Relaxed structures: HgGa4Sb4Te

A uniaxial stress strained HgGa4Sb4Te along [11-20]. Positive strain is tensile. Indices refer to the conventional cell of the ordered crystal (R3m). The atoms and the rest of the lattice relaxed, so that the only stress is the imposed one.

HgGa4Sb4Te (R3m), -2% uniaxial strain along [11-20], relaxed in r2SCAN:
{"group": "Cm", "cell": {"a": 7.63, "b": 4.291, "c": 18.337, "beta": 98.42}, "sites": [["Ga", "2a", 0.1017, 0.5, 0.8014], ["Ga", "2a", 0.2031, 0, 0.6064], ["Ga", "2a", 0.3046, 0.5, 0.4115], ["Ga", "2a", 0.4062, 0, 0.2174], ["Hg", "2a", 0.0014, 0, 0.9991], ["Sb", "2a", 0.0508, 0.5, 0.6546], ["Sb", "2a", 0.1523, 0, 0.4598], ["Sb", "2a", 0.2536, 0.5, 0.2648], ["Sb", "2a", 0.4492, 0.5, 0.849], ["Te", "2a", 0.356, 0, 0.0724]]}

HgGa4Sb4Te (R3m), -2% uniaxial strain along [11-20], relaxed in PBEsol:
{"group": "Cm", "cell": {"a": 7.608, "b": 4.277, "c": 18.227, "beta": 98.45}, "sites": [["Ga", "2a", 0.102, 0.5, 0.802], ["Ga", "2a", 0.2033, 0, 0.6066], ["Ga", "2a", 0.3046, 0.5, 0.4113], ["Ga", "2a", 0.4062, 0, 0.2167], ["Hg", "2a", 0.0018, 0, 0.0002], ["Sb", "2a", 0.0507, 0.5, 0.6549], ["Sb", "2a", 0.1521, 0, 0.4596], ["Sb", "2a", 0.2534, 0.5, 0.2642], ["Sb", "2a", 0.4493, 0.5, 0.8497], ["Te", "2a", 0.3554, 0, 0.071]]}

HgGa4Sb4Te (R3m), -2% uniaxial strain along [11-20], relaxed in HSE06:
{"group": "Cm", "cell": {"a": 7.632, "b": 4.293, "c": 18.353, "beta": 98.42}, "sites": [["Ga", "2a", 0.094, 0.5, 0.7832], ["Ga", "2a", 0.1957, 0, 0.5888], ["Ga", "2a", 0.297, 0.5, 0.3936], ["Ga", "2a", 0.3983, 0, 0.1983], ["Hg", "2a", 0.4978, 0.5, 0.0002], ["Sb", "2a", 0.0507, 0, 0.1504], ["Sb", "2a", 0.2467, 0, 0.7356], ["Sb", "2a", 0.348, 0.5, 0.5403], ["Sb", "2a", 0.4493, 0, 0.3451], ["Te", "2a", 0.1438, 0.5, 0.9283]]}

HgGa4Sb4Te (R3m), -1% uniaxial strain along [11-20], relaxed in r2SCAN:
{"group": "Cm", "cell": {"a": 7.608, "b": 4.335, "c": 18.294, "beta": 98.19}, "sites": [["Ga", "2a", 0.1011, 0.5, 0.8016], ["Ga", "2a", 0.2027, 0, 0.6065], ["Ga", "2a", 0.3043, 0.5, 0.4116], ["Ga", "2a", 0.4061, 0, 0.2175], ["Hg", "2a", 0.0005, 0, 0.9994], ["Sb", "2a", 0.0512, 0.5, 0.6545], ["Sb", "2a", 0.1528, 0, 0.4597], ["Sb", "2a", 0.2543, 0.5, 0.2646], ["Sb", "2a", 0.4494, 0.5, 0.8489], ["Te", "2a", 0.3566, 0, 0.0721]]}

HgGa4Sb4Te (R3m), -1% uniaxial strain along [11-20], relaxed in PBEsol:
{"group": "Cm", "cell": {"a": 7.584, "b": 4.321, "c": 18.183, "beta": 98.22}, "sites": [["Ga", "2a", 0.1015, 0.5, 0.8022], ["Ga", "2a", 0.2028, 0, 0.6068], ["Ga", "2a", 0.3043, 0.5, 0.4114], ["Ga", "2a", 0.4061, 0, 0.2168], ["Hg", "2a", 0.0007, 0, 0.0005], ["Sb", "2a", 0.0512, 0.5, 0.6547], ["Sb", "2a", 0.1527, 0, 0.4595], ["Sb", "2a", 0.2541, 0.5, 0.264], ["Sb", "2a", 0.4496, 0.5, 0.8496], ["Te", "2a", 0.3559, 0, 0.0708]]}

HgGa4Sb4Te (R3m), -1% uniaxial strain along [11-20], relaxed in HSE06:
{"group": "Cm", "cell": {"a": 7.61, "b": 4.337, "c": 18.312, "beta": 98.19}, "sites": [["Ga", "2a", 0.1012, 0.5, 0.8019], ["Ga", "2a", 0.2026, 0, 0.6066], ["Ga", "2a", 0.304, 0.5, 0.4113], ["Ga", "2a", 0.4058, 0, 0.2169], ["Hg", "2a", 0.0012, 0, 0.0001], ["Sb", "2a", 0.0511, 0.5, 0.6547], ["Sb", "2a", 0.1526, 0, 0.4596], ["Sb", "2a", 0.254, 0.5, 0.2642], ["Sb", "2a", 0.4496, 0.5, 0.8496], ["Te", "2a", 0.3567, 0, 0.0715]]}

HgGa4Sb4Te (R3m), +1% uniaxial strain along [11-20], relaxed in r2SCAN:
{"group": "Cm", "cell": {"a": 7.561, "b": 4.423, "c": 18.213, "beta": 97.73}, "sites": [["Ga", "2a", 0.0945, 0.5, 0.7824], ["Ga", "2a", 0.1965, 0, 0.5882], ["Ga", "2a", 0.2983, 0.5, 0.3932], ["Ga", "2a", 0.4, 0, 0.198], ["Hg", "2a", 0.0005, 0, 0.0001], ["Sb", "2a", 0.0502, 0, 0.1512], ["Sb", "2a", 0.2448, 0, 0.7358], ["Sb", "2a", 0.3465, 0.5, 0.5406], ["Sb", "2a", 0.4483, 0, 0.3457], ["Te", "2a", 0.1418, 0.5, 0.9283]]}

HgGa4Sb4Te (R3m), +1% uniaxial strain along [11-20], relaxed in PBEsol:
{"group": "Cm", "cell": {"a": 7.533, "b": 4.408, "c": 18.097, "beta": 97.74}, "sites": [["Ga", "2a", 0.0948, 0.5, 0.783], ["Ga", "2a", 0.1966, 0, 0.5884], ["Ga", "2a", 0.2982, 0.5, 0.3929], ["Ga", "2a", 0.3998, 0, 0.1974], ["Hg", "2a", 0.0001, 0, 0.9989], ["Sb", "2a", 0.0499, 0, 0.1505], ["Sb", "2a", 0.245, 0, 0.7364], ["Sb", "2a", 0.3464, 0.5, 0.5409], ["Sb", "2a", 0.4481, 0, 0.3455], ["Te", "2a", 0.1421, 0.5, 0.9297]]}

HgGa4Sb4Te (R3m), +1% uniaxial strain along [11-20], relaxed in HSE06:
{"group": "Cm", "cell": {"a": 7.566, "b": 4.425, "c": 18.229, "beta": 97.71}, "sites": [["Ga", "2a", 0.0944, 0.5, 0.783], ["Ga", "2a", 0.1963, 0, 0.5885], ["Ga", "2a", 0.2981, 0.5, 0.3931], ["Ga", "2a", 0.3998, 0, 0.1977], ["Hg", "2a", 0.0012, 0, 0.9993], ["Sb", "2a", 0.0499, 0, 0.1506], ["Sb", "2a", 0.2446, 0, 0.7362], ["Sb", "2a", 0.3462, 0.5, 0.5407], ["Sb", "2a", 0.448, 0, 0.3455], ["Te", "2a", 0.1426, 0.5, 0.929]]}

HgGa4Sb4Te (R3m), +2% uniaxial strain along [11-20], relaxed in r2SCAN:
{"group": "Cm", "cell": {"a": 7.538, "b": 4.467, "c": 18.173, "beta": 97.49}, "sites": [["Ga", "2a", 0.0948, 0.5, 0.7823], ["Ga", "2a", 0.1969, 0, 0.5882], ["Ga", "2a", 0.2988, 0.5, 0.3931], ["Ga", "2a", 0.4005, 0, 0.1979], ["Hg", "2a", 0.001, 0, 0.9998], ["Sb", "2a", 0.05, 0, 0.1513], ["Sb", "2a", 0.2443, 0, 0.7359], ["Sb", "2a", 0.3461, 0.5, 0.5408], ["Sb", "2a", 0.448, 0, 0.3458], ["Te", "2a", 0.141, 0.5, 0.9286]]}

HgGa4Sb4Te (R3m), +2% uniaxial strain along [11-20], relaxed in PBEsol:
{"group": "Cm", "cell": {"a": 7.509, "b": 4.452, "c": 18.052, "beta": 97.48}, "sites": [["Ga", "2a", 0.0996, 0.5, 0.8028], ["Ga", "2a", 0.2013, 0, 0.6072], ["Ga", "2a", 0.3031, 0.5, 0.4117], ["Ga", "2a", 0.4047, 0, 0.2171], ["Hg", "2a", 0.4994, 0.5, 0.0014], ["Sb", "2a", 0.0522, 0.5, 0.6544], ["Sb", "2a", 0.154, 0, 0.459], ["Sb", "2a", 0.2554, 0.5, 0.2634], ["Sb", "2a", 0.4503, 0.5, 0.8494], ["Te", "2a", 0.3588, 0, 0.0701]]}

HgGa4Sb4Te (R3m), +2% uniaxial strain along [11-20], relaxed in HSE06:
{"group": "Cm", "cell": {"a": 7.544, "b": 4.468, "c": 18.182, "beta": 97.48}, "sites": [["Ga", "2a", 0.0945, 0.5, 0.7829], ["Ga", "2a", 0.1966, 0, 0.5884], ["Ga", "2a", 0.2985, 0.5, 0.393], ["Ga", "2a", 0.4003, 0, 0.1975], ["Hg", "2a", 0.002, 0, 0.9991], ["Sb", "2a", 0.0497, 0, 0.1507], ["Sb", "2a", 0.244, 0, 0.7364], ["Sb", "2a", 0.3458, 0.5, 0.5409], ["Sb", "2a", 0.4477, 0, 0.3456], ["Te", "2a", 0.1421, 0.5, 0.9292]]}

HgGa4Sb4Te (R3m), +2% uniaxial strain along [11-20], other dimensions held, relaxed in r2SCAN:
{"group": "Cm", "cell": {"a": 7.585, "b": 4.467, "c": 18.254, "beta": 97.96}, "sites": [["Ga", "2a", 0.0958, 0.5, 0.7824], ["Ga", "2a", 0.1971, 0, 0.5882], ["Ga", "2a", 0.2986, 0.5, 0.3931], ["Ga", "2a", 0.3998, 0, 0.1979], ["Hg", "2a", 0.0003, 0, 0.9998], ["Sb", "2a", 0.0493, 0, 0.1512], ["Sb", "2a", 0.2453, 0, 0.736], ["Sb", "2a", 0.3464, 0.5, 0.5408], ["Sb", "2a", 0.4478, 0, 0.3458], ["Te", "2a", 0.1407, 0.5, 0.9286]]}

HgGa4Sb4Te (R3m), +2% uniaxial strain along [11-20], other dimensions held, relaxed in PBEsol:
{"group": "Cm", "cell": {"a": 7.559, "b": 4.452, "c": 18.14, "beta": 97.98}, "sites": [["Ga", "2a", 0.0961, 0.5, 0.783], ["Ga", "2a", 0.1972, 0, 0.5884], ["Ga", "2a", 0.2985, 0.5, 0.3928], ["Ga", "2a", 0.3998, 0, 0.1971], ["Hg", "2a", 0, 0, 0.9986], ["Sb", "2a", 0.0491, 0, 0.1505], ["Sb", "2a", 0.2456, 0, 0.7366], ["Sb", "2a", 0.3463, 0.5, 0.541], ["Sb", "2a", 0.4476, 0, 0.3455], ["Te", "2a", 0.141, 0.5, 0.93]]}

HgGa4Sb4Te (R3m), +2% uniaxial strain along [11-20], other dimensions held, relaxed in HSE06:
{"group": "Cm", "cell": {"a": 7.588, "b": 4.468, "c": 18.272, "beta": 97.96}, "sites": [["Ga", "2a", 0.0954, 0.5, 0.783], ["Ga", "2a", 0.1968, 0, 0.5885], ["Ga", "2a", 0.2983, 0.5, 0.393], ["Ga", "2a", 0.3997, 0, 0.1975], ["Hg", "2a", 0.0015, 0, 0.9991], ["Sb", "2a", 0.0491, 0, 0.1506], ["Sb", "2a", 0.2449, 0, 0.7364], ["Sb", "2a", 0.346, 0.5, 0.5409], ["Sb", "2a", 0.4475, 0, 0.3455], ["Te", "2a", 0.1419, 0.5, 0.9292]]}
